Relaxed structures: Fm-3m ZrN(100) on P63/mmc Ti(10-10)

4 cells of ZrN(100) on 3 of Ti(10-10), with [001] along [0001]; the film is strained by +1.2% and −4.0% in the plane and +0.7% along its normal. The learned potential PET-MAD placed the film on the substrate, for up to three pairs of terminations. DFT then relaxed up to 6 Å on each side of the interface, with the rest of the substrate held and the rest of the film rigid, and the same atoms of each slab alone.

The strained slab of Fm-3m ZrN(100) alone (24 N and 24 Zr atoms), relaxed in r2SCAN+rVV10:
48
Lattice="0 4.6375 0 -8.79 0 0 0 0 25.6" pbc="T T F"
N -5.123 1.141 6.977
N -0.728 1.141 6.977
N -7.321 3.459 6.977
N -2.925 3.459 6.977
Zr -7.321 1.141 7.138
Zr -2.925 1.141 7.138
Zr -5.123 3.46 7.138
Zr -0.728 3.46 7.138
N -7.321 1.141 9.323
N -2.925 1.141 9.323
N -5.123 3.459 9.323
N -0.728 3.459 9.323
Zr -5.123 1.141 9.364
Zr -0.728 1.141 9.364
Zr -7.321 3.46 9.364
Zr -2.926 3.46 9.364
Zr -7.321 1.141 11.647
N -5.123 1.141 11.647
Zr -2.926 1.141 11.647
N -0.728 1.141 11.647
N -7.321 3.46 11.647
Zr -5.123 3.46 11.647
N -2.926 3.46 11.647
Zr -0.728 3.46 11.647
N -7.321 1.141 13.953
Zr -5.123 1.141 13.953
N -2.926 1.141 13.953
Zr -0.728 1.141 13.953
Zr -7.321 3.46 13.953
N -5.123 3.46 13.953
Zr -2.926 3.46 13.953
N -0.728 3.46 13.953
Zr -7.322 1.139 16.24
Zr -2.927 1.139 16.24
Zr -5.125 3.458 16.24
Zr -0.73 3.458 16.24
N -5.123 1.139 16.272
N -0.728 1.139 16.272
N -7.321 3.458 16.272
N -2.926 3.458 16.272
Zr -5.124 1.14 18.439
Zr -0.729 1.14 18.439
Zr -7.321 3.458 18.439
Zr -2.926 3.458 18.439
N -7.32 1.14 18.658
N -2.925 1.14 18.658
N -5.123 3.459 18.658
N -0.728 3.459 18.658
